Relaxed structures from a DFT study of the aqueous cleavage of the Si-O bond of Si(OSiH3)2(OCH3)-OSiH3 (a cluster model of SiO2) by water; 3 further explicit waters

They can include metastable forms and fragments. Learned potentials proposed many of the starting structures.

The reactants' complex (1 C, 20 H, 8 O and 4 Si atoms, singlet), relaxed in B3LYP-D4 in a continuum of water:
33
pbc="F F F"
C 2.021 0.005 -1.705
O 0.825 -0.57 -1.157
Si -0.53 0.268 -0.814
O -1.158 0.934 -2.145
Si -2.23 0.919 -3.398
O -1.538 -0.783 -0.13
Si -2.868 -1.049 0.814
O -0.181 1.485 0.219
Si -0.267 3.147 0.239
O 3.297 -0.799 1.599
O 1.592 -2.691 0.507
O 0.97 0.319 2.625
O -0.11 -2.213 2.661
H 2.75 -0.805 -1.84
H 1.813 0.474 -2.679
H 2.437 0.756 -1.016
H -1.54 0.439 -4.618
H -2.719 2.3 -3.604
H -3.362 0.02 -3.071
H -4.069 -0.564 0.094
H -2.976 -2.504 1.051
H -2.729 -0.318 2.094
H -1.678 3.573 0.097
H 0.277 3.583 1.543
H 0.542 3.698 -0.872
H 3.653 -0.279 0.863
H 2.79 -1.532 1.17
H 0.957 -2.638 1.26
H 1.242 -2.046 -0.143
H 1.844 0.02 2.277
H 0.553 0.774 1.87
H 0.178 -2.64 3.481
H 0.215 -1.281 2.729

The products' complex (1 C, 20 H, 8 O and 4 Si atoms, singlet), relaxed in B3LYP-D4 in a continuum of water:
33
pbc="F F F"
C -1.461 0.677 1.831
O -0.343 -0.178 1.547
Si -0.311 -1.326 0.378
O -1.53 -2.365 0.584
Si -2.212 -3.859 0.691
O -0.507 -0.6 -1.08
Si -1.676 -0.398 -2.244
O 1.442 2.724 -0.466
Si 0.029 3.525 -0.777
O 1.098 -2.109 0.458
O 2.028 1.309 1.861
O 3.289 -0.574 0.381
O 2.076 0.547 -1.862
H -1.759 1.24 0.934
H -1.154 1.382 2.614
H -2.316 0.083 2.189
H -2.819 -4.21 -0.614
H -3.259 -3.818 1.737
H -1.177 -4.858 1.048
H -2.869 0.249 -1.652
H -1.091 0.459 -3.297
H -2.05 -1.717 -2.805
H -0.315 4.278 0.45
H -1.061 2.574 -1.108
H 0.187 4.472 -1.911
H 1.958 -1.608 0.435
H 1.697 1.952 -1.051
H 1.847 1.926 1.117
H 1.212 0.766 1.898
H 3 0.14 1.011
H 4.163 -0.874 0.67
H 1.226 0.078 -1.762
H 2.661 0.113 -1.203

An intermediate (1 C, 20 H, 8 O and 4 Si atoms, singlet), relaxed in B3LYP-D4 in a continuum of water:
33
pbc="F F F"
C 1.321 2.037 0.971
O 0.993 0.881 0.201
Si -0.377 0.477 -0.645
O 0.453 -0.53 -1.753
Si 1.997 -0.783 -2.219
O -1.332 -0.732 -0.04
Si -1.372 -2.352 -0.35
O -1.011 1.5 -1.778
Si -1.027 1.466 -3.428
O 1.937 -1.215 1.748
O -0.221 -1.528 3.383
O -1.383 1.675 0.62
O -1.675 0.722 3.029
H 0.845 2.001 1.962
H 1.01 2.957 0.455
H 2.412 2.049 1.099
H 1.973 -1.548 -3.491
H 2.746 -1.574 -1.208
H 2.725 0.492 -2.449
H -0.061 -2.995 -0.095
H -1.797 -2.626 -1.744
H -2.374 -2.929 0.579
H -1.793 2.655 -3.87
H 0.346 1.542 -3.985
H -1.694 0.241 -3.929
H 1.647 -0.499 1.137
H 2.123 -1.971 1.171
H -0.698 -2.338 3.147
H 0.559 -1.492 2.772
H -2.273 1.875 0.288
H -1.145 -0.11 3.163
H -1.498 1.312 1.558
H -1.354 1.34 3.703

An intermediate (1 C, 20 H, 8 O and 4 Si atoms, singlet), relaxed in B3LYP-D4 in a continuum of water:
33
pbc="F F F"
C -1.222 1.612 1.222
O -1.014 0.24 0.898
Si 0.415 -0.399 0.249
O 0.577 1.013 -0.857
Si 1.839 2.066 -0.96
O 1.877 0.028 0.939
Si 2.84 -0.666 2.078
O 0.251 -1.817 1.272
Si -0.812 -2.132 2.47
O -3.11 0.049 -0.866
O -1.373 1.156 -2.444
O 0.347 -1.381 -1.128
O -0.408 -0.883 -3.663
H -2.096 1.673 1.887
H -1.415 2.215 0.322
H -0.351 2.033 1.748
H 2.034 2.856 0.28
H 1.488 3.012 -2.053
H 3.114 1.4 -1.324
H 3.319 -2.004 1.652
H 2.156 -0.785 3.388
H 4.013 0.228 2.238
H -2.204 -2.305 1.974
H -0.823 -1.096 3.536
H -0.401 -3.416 3.102
H -2.45 -0.072 -0.14
H 0.219 -2.31 -0.888
H -1.072 0.416 -3.084
H -2.146 0.756 -1.91
H -0.572 1.187 -1.767
H -3.348 -0.846 -1.152
H 0.349 -0.689 -4.237
H -0.021 -1.138 -2.782

An intermediate (1 C, 20 H, 8 O and 4 Si atoms, singlet), relaxed in B3LYP-D4 in a continuum of water:
33
pbc="F F F"
C -0.697 -0.264 -2.031
O -0.642 -0.643 -0.657
Si 0.509 -0.3 0.498
O 0.899 1.4 -0.453
Si 2.381 1.788 -1.146
O 2.094 -0.599 0.11
Si 3.196 -1.764 0.491
O 0.251 -1.741 1.379
Si -0.487 -3.171 1.085
O -3.225 -0.384 0.239
O -0.959 3.153 -0.462
O 0.107 0.719 1.748
O -2.996 2.214 1.025
H -1.43 -0.915 -2.525
H 0.281 -0.398 -2.517
H -1.013 0.783 -2.142
H 3.45 1.861 -0.13
H 2.169 3.137 -1.726
H 2.724 0.841 -2.225
H 2.732 -3.102 0.054
H 3.458 -1.786 1.95
H 4.444 -1.418 -0.229
H -0.034 -4.138 2.116
H -0.144 -3.714 -0.254
H -1.965 -3.046 1.175
H -3.381 -1.025 0.95
H -0.213 0.234 2.523
H -1.726 2.833 0.09
H -0.662 3.974 -0.04
H 0.157 2.113 -0.448
H -2.302 -0.559 -0.06
H -3.84 2.653 0.842
H -3.136 1.265 0.772

An intermediate (1 C, 20 H, 8 O and 4 Si atoms, singlet), relaxed in B3LYP-D4 in a continuum of water:
33
pbc="F F F"
C 2.731 0.78 0.242
O 1.969 0.042 -0.701
Si 0.413 -0.507 -0.69
O 0.62 -1.492 -2.07
Si 1.915 -1.915 -2.974
O 0.003 -1.74 0.347
Si -0.201 -3.367 0.175
O 0.043 0.585 0.915
Si -0.428 -0.048 2.402
O -2.74 3.351 0.949
O -0.809 0.423 -1.36
O -3.222 0.905 -0.152
O -0.067 3.125 0.726
H 2.72 0.3 1.233
H 3.768 0.815 -0.121
H 2.358 1.81 0.345
H 3 -2.516 -2.156
H 1.462 -2.928 -3.961
H 2.474 -0.757 -3.72
H 1.042 -4.018 -0.303
H -0.541 -3.892 1.519
H -1.309 -3.669 -0.762
H -0.583 1.148 3.267
H -1.726 -0.745 2.311
H 0.624 -0.92 2.959
H -2.982 2.45 0.612
H -3.002 3.353 1.883
H -1.046 3.3 0.796
H -0.97 0.197 -2.289
H -2.349 0.689 -0.56
H -3.388 0.194 0.484
H 0.031 1.608 0.807
H 0.193 3.44 -0.153

A reactant or product on its own (1 C, 10 H, 4 O and 3 Si atoms, singlet), relaxed in B3LYP-D4 in a continuum of water:
18
pbc="F F F"
C -1.185 -1.367 1.886
O -1.648 -0.148 1.297
Si -0.904 0.663 0.096
O -1.855 1.913 -0.339
O -0.626 -0.33 -1.156
Si 0.338 -1.345 -2.023
O 0.492 1.295 0.619
Si 2.035 1.787 0.312
H -0.221 -1.212 2.398
H -1.064 -2.152 1.121
H -1.932 -1.696 2.62
H -2.751 1.739 -0.665
H 1.519 -1.728 -1.212
H -0.446 -2.551 -2.373
H 0.782 -0.658 -3.258
H 2.899 1.332 1.424
H 2.499 1.192 -0.966
H 2.067 3.265 0.218
